Relaxed surfaces of Ba3MgTl (Cmcm)

Miller indices refer to the conventional cell with roughly a = 6.2 Å, b = 23.7 Å, c = 6.1 Å. A slab's termination, or an adsorbate's site, needn't be the most stable one. Unless it was free, the lattice is the bulk crystal's, which may come from another functional.

A (151) slab (24 Ba, 8 Mg and 8 Tl atoms), relaxed in r2SCAN+rVV10 with the first 20 atoms held:
40
Lattice="8.5952 0 0 -2.1591 15.9853 0 0 0 26.1882" pbc="T T F"
Ba 3.228 3.814 11.082
Ba 7.526 3.835 11.101
Mg 1.082 0.881 11.322
Tl 5.379 0.93 11.366
Ba 1.073 13.877 11.511
Ba 5.371 13.859 11.495
Tl 3.224 10.822 11.64
Mg -1.073 10.87 11.684
Ba 1.078 7.917 11.905
Ba 5.375 7.938 11.924
Ba 3.233 0.946 14.283
Ba 7.53 0.925 14.264
Tl -1.073 14.026 14.549
Mg 3.224 13.978 14.505
Ba 1.078 10.971 14.677
Ba 5.375 10.989 14.693
Tl -1.069 7.933 14.822
Mg 3.228 7.982 14.866
Ba 1.082 5.049 15.106
Ba 5.379 5.028 15.087
Ba 7.576 6.535 7.8
Ba 3.161 6.554 7.85
Mg 5.378 3.721 8.215
Ba 3.137 0.758 8.292
Ba 7.612 0.769 8.314
Tl 1.068 3.82 8.403
Mg 3.223 13.825 8.585
Ba 5.393 10.849 8.693
Ba 1.058 10.858 8.698
Tl -1.076 13.754 8.729
Tl 3.227 11.094 17.459
Ba 1.093 13.99 17.49
Ba 5.353 14 17.495
Mg -1.072 11.023 17.603
Tl 3.242 5.043 17.785
Ba 1.173 8.105 17.896
Ba 5.293 8.094 17.874
Mg 7.527 5.142 17.973
Ba 1.149 2.309 18.338
Ba 5.329 2.328 18.388

A (001) slab (18 Ba, 6 Mg and 6 Tl atoms), relaxed in r2SCAN+rVV10:
30
Lattice="6.0806 0 0 3.0403 11.8363 0 0 0 30.9869" pbc="T T F"
Ba 3.04 1.795 7.744
Ba 3.04 5.85 7.772
Mg 6.081 7.998 7.979
Ba 3.04 10.145 7.958
Tl 6.081 3.701 8.18
Mg 3.04 3.778 10.74
Tl 3.04 8.038 10.719
Ba 6.081 1.733 11.037
Ba 6.081 5.902 11.031
Ba 6.081 10.015 10.969
Ba 3.04 1.801 13.949
Ba 3.04 5.904 13.875
Ba 3.04 10.034 13.894
Tl 6.081 3.755 14.114
Mg 6.081 7.995 14.095
Mg 3.04 3.841 16.892
Tl 3.04 8.081 16.873
Ba 6.081 10.036 17.038
Ba 6.081 1.802 17.093
Ba 6.081 5.932 17.112
Ba 3.04 10.104 19.95
Ba 3.04 1.821 20.018
Ba 3.04 5.935 19.956
Mg 6.081 8.058 20.247
Tl 6.081 3.799 20.267
Tl 3.04 8.135 22.807
Ba 6.081 1.692 23.029
Mg 3.04 3.838 23.008
Ba 6.081 5.986 23.215
Ba 6.081 10.041 23.243

A (131) slab (18 Ba, 6 Mg and 6 Tl atoms), relaxed in r2SCAN+rVV10 with the first 10 atoms held:
30
Lattice="8.5952 0 0 2.1426 13.4779 0 0 0 26.2761" pbc="T T F"
Ba 3.228 2.617 11.674
Ba 7.526 2.639 11.686
Tl 3.224 13.178 12.532
Mg 7.522 13.235 12.563
Ba 5.375 10.442 13.489
Ba 9.673 10.417 13.475
Ba 3.228 6.236 13.645
Ba 7.526 6.261 13.659
Mg 1.082 3.443 14.571
Tl 5.379 3.501 14.602
Ba 7.488 4.436 7.972
Ba 3.273 4.451 7.967
Mg 1.084 1.76 8.867
Tl 5.387 1.823 9.032
Ba 5.428 12.486 9.663
Ba 9.65 12.498 9.689
Ba 3.202 8.235 9.93
Ba 7.554 8.215 9.887
Tl 1.085 5.533 10.675
Mg 5.375 5.45 10.724
Ba 7.519 0.653 15.114
Ba 3.428 0.543 15.538
Tl 7.624 11.081 16.191
Mg 3.125 11.528 16.569
Ba 9.675 8.56 17.347
Ba 5.436 8.676 17.382
Ba 7.437 3.981 17.468
Ba 3.098 4.051 17.464
Tl 0.873 1.079 17.936
Mg 9.223 12.608 18.183

A (261) slab (30 Ba, 10 Mg and 10 Tl atoms), relaxed in r2SCAN+rVV10 with the first 20 atoms held:
50
Lattice="13.5862 0 0 -4.0822 14.3745 0 0 0 26.0592" pbc="T T F"
Ba 8.156 7.742 11.242
Tl -2.714 10.138 11.242
Ba 0.003 12.681 11.344
Mg 6.801 0.816 11.422
Ba 9.517 3.242 11.443
Ba -1.353 6.994 12.377
Mg 1.363 9.42 12.398
Ba 4.08 11.93 12.477
Tl 10.878 0.098 12.578
Ba 0.008 2.494 12.579
Ba 2.724 6.199 13.481
Tl 5.44 8.595 13.481
Ba 8.156 11.138 13.582
Ba 4.085 1.699 13.682
Mg -2.714 13.648 13.661
Ba 6.801 5.451 14.616
Mg 9.517 7.878 14.637
Ba -1.353 10.387 14.715
Ba 8.162 0.952 14.817
Tl 1.363 12.93 14.817
Ba 10.376 5.449 7.895
Ba 5.382 0.668 8.009
Ba 9.472 10.095 7.962
Mg -1.322 12.51 7.986
Tl 8.105 2.926 8.438
Ba 1.379 4.496 9.026
Ba -0.008 9.255 8.962
Ba 5.341 14.074 9.037
Mg 11.962 2.423 9.124
Tl 2.56 11.782 9.256
Ba 4.101 8.654 10.016
Mg 6.871 11.025 10.246
Ba 9.591 13.59 10.265
Tl 2.88 1.651 10.383
Ba 5.466 4.098 10.378
Ba 10.852 4.595 15.681
Tl -0.148 7.043 15.676
Ba 2.645 9.478 15.794
Mg 5.365 12.043 15.814
Ba 12.217 0.04 16.043
Tl 9.676 11.286 16.803
Mg 4.356 6.271 16.935
Ba 1.353 4.198 17.033
Ba 6.895 8.994 17.023
Ba -1.342 13.813 17.097
Tl 8.213 5.767 17.621
Ba 10.936 8.025 18.05
Mg -0.028 10.558 18.073
Ba 2.764 12.973 18.097
Ba 5.942 3.245 18.165

A (152) slab (30 Ba, 10 Mg and 10 Tl atoms), relaxed in r2SCAN+rVV10 with the first 20 atoms held:
50
Lattice="13.5941 0 0 -0.0052 13.6471 0 0 0 27.0285" pbc="T T F"
Ba 12.905 7.631 11.449
Mg 10.185 10.075 11.613
Tl 4.751 1.478 11.848
Ba 7.465 12.561 11.753
Ba 2.031 3.841 12.058
Ba 3.388 8.332 12.613
Tl 0.668 10.695 12.824
Ba 11.542 13.259 12.919
Mg 8.828 2.098 13.059
Ba 6.108 4.542 13.223
Ba 7.465 8.984 13.806
Mg 4.745 11.428 13.97
Ba 2.031 0.267 14.109
Tl 12.905 2.83 14.205
Ba 10.185 5.193 14.415
Ba 11.542 9.685 14.97
Tl 8.823 12.048 15.181
Ba 6.108 0.964 15.276
Mg 3.388 3.45 15.415
Ba 0.668 5.894 15.579
Ba 0.178 5.75 7.752
Ba 8.775 10.52 8.217
Mg 6.069 12.987 8.379
Tl 11.524 8.223 8.458
Ba 3.39 1.945 8.59
Ba 4.743 6.592 8.955
Mg 1.739 8.676 9.197
Ba 12.821 11.368 9.346
Ba 7.497 2.44 9.626
Tl 10.065 13.63 9.751
Ba 8.864 6.914 10.26
Tl 6.248 9.344 10.519
Ba 3.439 11.815 10.601
Mg 0.711 0.729 10.713
Ba 11.548 3.11 10.812
Ba 2.025 10.416 16.217
Mg 12.862 12.796 16.316
Ba 10.134 1.71 16.428
Tl 7.326 4.182 16.51
Ba 4.709 6.611 16.769
Tl 3.503 13.542 17.277
Ba 6.076 11.085 17.403
Ba 0.752 2.157 17.683
Mg 11.835 4.849 17.832
Ba 8.83 6.934 18.074
Ba 10.183 11.581 18.439
Mg 7.504 0.538 18.65
Tl 2.049 5.303 18.571
Ba 4.799 3.005 18.812
Ba 13.395 7.775 19.277

A (261) slab (30 Ba, 10 Mg and 10 Tl atoms), relaxed in r2SCAN+rVV10 with the first 20 atoms held:
50
Lattice="13.5862 0 0 -4.0822 14.3745 0 0 0 26.0916" pbc="T T F"
Mg 0.003 1.217 11.295
Ba 6.79 13.165 11.274
Ba 2.719 3.726 11.374
Tl 5.435 6.269 11.475
Ba 8.151 8.665 11.475
Tl 4.08 0.392 12.378
Ba -2.719 12.37 12.377
Ba 6.796 2.935 12.479
Mg 9.512 5.444 12.558
Ba -1.358 7.87 12.579
Ba 1.358 11.622 13.513
Mg 4.074 14.048 13.534
Ba 10.873 2.183 13.612
Tl 0.003 4.727 13.714
Ba 2.719 7.123 13.714
Ba 5.435 10.827 14.616
Tl 8.151 13.223 14.616
Ba 1.363 1.392 14.718
Mg 4.08 3.901 14.796
Ba 6.796 6.328 14.817
Ba 12.067 1.222 7.925
Ba 3.841 5.915 7.953
Ba 9.409 10.849 8.083
Mg 6.69 8.409 8.188
Tl 1.321 3.359 8.322
Ba 2.67 0.222 8.996
Ba -0.04 9.95 8.999
Mg 5.268 2.799 9.073
Ba 8.198 5.163 9.121
Tl 10.759 7.93 9.434
Ba 2.811 13.996 10.039
Ba 12.197 4.591 10.226
Tl 9.612 2.014 10.32
Mg 1.356 6.909 10.274
Ba 4.077 9.387 10.469
Ba 9.509 10.105 15.622
Tl 8.057 3.104 15.772
Mg -1.356 12.584 15.818
Ba 5.472 0.527 15.866
Ba 10.775 5.497 16.053
Tl 2.828 11.563 16.658
Mg 12.4 2.319 17.019
Ba 5.388 14.329 16.97
Ba 1.412 4.897 17.096
Ba 0.04 9.542 17.092
Tl 2.761 1.759 17.77
Mg 6.896 11.083 17.904
Ba 4.177 8.643 18.009
Ba -3.841 13.578 18.139
Ba 5.601 3.896 18.167

A (110) slab (18 Ba, 6 Mg and 6 Tl atoms), relaxed in r2SCAN+rVV10:
30
Lattice="6.0748 0 0 0 12.2205 0 0 0 32.5678" pbc="T T F"
Ba 4.556 11.122 7.862
Mg 1.519 9.062 8.593
Ba 4.556 7.031 8.776
Ba 4.556 3.177 9.834
Tl 1.519 5.279 9.776
Ba 1.519 11.949 10.832
Tl 4.556 9.914 11.11
Ba 1.519 8.019 12.065
Mg 4.556 5.89 12.192
Ba 1.519 3.99 12.995
Ba 4.556 0.469 13.612
Mg 1.519 10.872 14.417
Ba 4.556 8.714 14.751
Tl 1.519 6.638 15.558
Ba 4.556 4.709 15.79
Ba 1.519 1.343 16.777
Tl 4.556 11.634 17.01
Ba 1.519 9.558 17.817
Mg 4.556 7.399 18.15
Ba 1.519 5.582 18.956
Ba 4.556 2.061 19.573
Mg 1.519 0.161 20.375
Ba 4.556 10.253 20.503
Tl 1.519 8.358 21.457
Ba 4.556 6.323 21.735
Ba 1.519 2.874 22.733
Tl 4.556 0.772 22.792
Ba 1.519 11.241 23.792
Mg 4.556 9.21 23.975
Ba 1.519 7.15 24.706

A (152) slab (30 Ba, 10 Mg and 10 Tl atoms), relaxed in r2SCAN+rVV10 with the first 20 atoms held:
50
Lattice="13.5941 0 0 -0.0052 13.6471 0 0 0 27.0001" pbc="T T F"
Ba 0.663 12.39 11.421
Tl 11.542 1.106 11.631
Ba 8.823 3.669 11.727
Mg 6.103 6.155 11.866
Ba 3.383 8.599 12.03
Ba 4.74 13.042 12.613
Mg 2.025 1.839 12.777
Ba 12.9 4.325 12.917
Tl 10.18 6.888 13.012
Ba 7.46 9.251 13.223
Ba 8.823 0.096 13.778
Tl 6.103 2.458 13.988
Ba 3.383 5.022 14.083
Mg 0.663 7.508 14.223
Ba 11.537 9.952 14.387
Ba 12.9 0.747 14.97
Mg 10.18 3.191 15.134
Ba 7.46 5.677 15.274
Tl 4.74 8.241 15.369
Ba 2.02 10.603 15.579
Ba 1.971 10.561 7.875
Ba 9.94 1.747 8.156
Mg 12.758 12.87 8.163
Ba 4.579 6.459 8.485
Tl 7.411 4.244 8.703
Ba 6.04 11.227 8.9
Ba 0.722 2.387 9.358
Mg 11.403 4.754 9.533
Tl 3.32 13.297 9.48
Ba 8.781 7.305 9.65
Mg 7.414 0.578 10.354
Ba 10.175 11.741 10.403
Ba 4.703 2.901 10.532
Tl 2.108 5.464 10.806
Ba 12.981 7.856 10.768
Ba 3.302 1.49 16.232
Tl 0.58 3.883 16.194
Ba 11.58 6.446 16.468
Mg 8.869 8.768 16.646
Ba 6.103 11.253 16.597
Ba 7.502 2.041 17.35
Mg 4.88 4.593 17.467
Tl 12.958 9.697 17.52
Ba 1.967 6.959 17.642
Ba 10.237 11.767 18.1
Tl 8.871 5.102 18.297
Ba 11.703 2.887 18.515
Ba 6.343 7.599 18.844
Mg 3.519 10.123 18.837
Ba 0.713 12.432 19.125

A (1 11 2) slab (42 Ba, 14 Mg and 14 Tl atoms), relaxed in r2SCAN+rVV10 with the first 30 atoms held:
70
Lattice="13.5941 0 0 -2.7303 19.0643 0 0 0 29.8328" pbc="T T F"
Ba 4.745 6.538 12.677
Tl 6.103 9.893 12.817
Ba 7.46 13.359 12.817
Mg 8.817 16.799 12.849
Ba 12.905 1.113 12.961
Ba 8.823 7.621 13.498
Mg 10.18 10.998 13.609
Ba -2.057 14.439 13.642
Tl -0.7 17.905 13.642
Ba 3.388 2.196 13.782
Ba -0.694 8.668 14.364
Tl 0.663 12.023 14.504
Ba 2.02 15.489 14.504
Mg 3.378 18.93 14.537
Ba 7.465 3.243 14.648
Ba 3.383 9.751 15.185
Tl 10.185 0.971 15.329
Mg 4.74 13.128 15.296
Ba 6.097 16.569 15.329
Ba 11.542 4.326 15.469
Ba 7.46 10.798 16.051
Mg 0.668 1.995 16.224
Tl 8.817 14.153 16.191
Ba 10.175 17.619 16.191
Ba 2.025 5.373 16.335
Ba 11.537 11.881 16.872
Tl 4.745 3.101 17.016
Mg -0.7 15.259 16.983
Ba 0.658 18.699 17.016
Ba 6.103 6.456 17.156
Ba -0.899 13.472 7.91
Ba 3.313 14.897 8.698
Tl 1.995 11.734 9.085
Ba 4.505 9.241 9.336
Mg 5.87 12.516 9.528
Ba 7.637 15.735 9.532
Mg 7.416 6.926 10.249
Ba 8.856 10.312 10.224
Ba -1.988 16.985 10.432
Tl 10.349 13.616 10.459
Ba 10.092 4.496 10.898
Mg 0.604 14.47 11.049
Ba -0.736 11.023 11.144
Tl 11.407 7.663 11.331
Ba 2.014 17.978 11.305
Ba 0.623 5.681 11.456
Tl 4.831 15.803 11.831
Mg 2.082 8.985 11.864
Ba 8.853 0.043 12.094
Ba 3.433 12.399 12.136
Ba 7.415 0.595 17.697
Ba 1.995 12.951 17.739
Mg 8.767 4.008 17.969
Tl 3.287 16.255 18.002
Ba 10.225 7.313 18.377
Tl -0.559 5.331 18.502
Ba 6.104 14.08 18.528
Ba 11.584 1.971 18.689
Mg 7.513 17.588 18.784
Ba 0.756 8.498 18.935
Ba 10.106 15.073 19.4
Tl -2.231 18.442 19.374
Ba 1.992 2.682 19.609
Mg 3.432 6.067 19.584
Mg 4.978 0.478 20.305
Ba 0.481 16.323 20.301
Ba 6.343 3.753 20.497
Tl 8.853 1.26 20.748
Ba 4.805 17.161 21.135
Ba 9.017 18.586 21.923
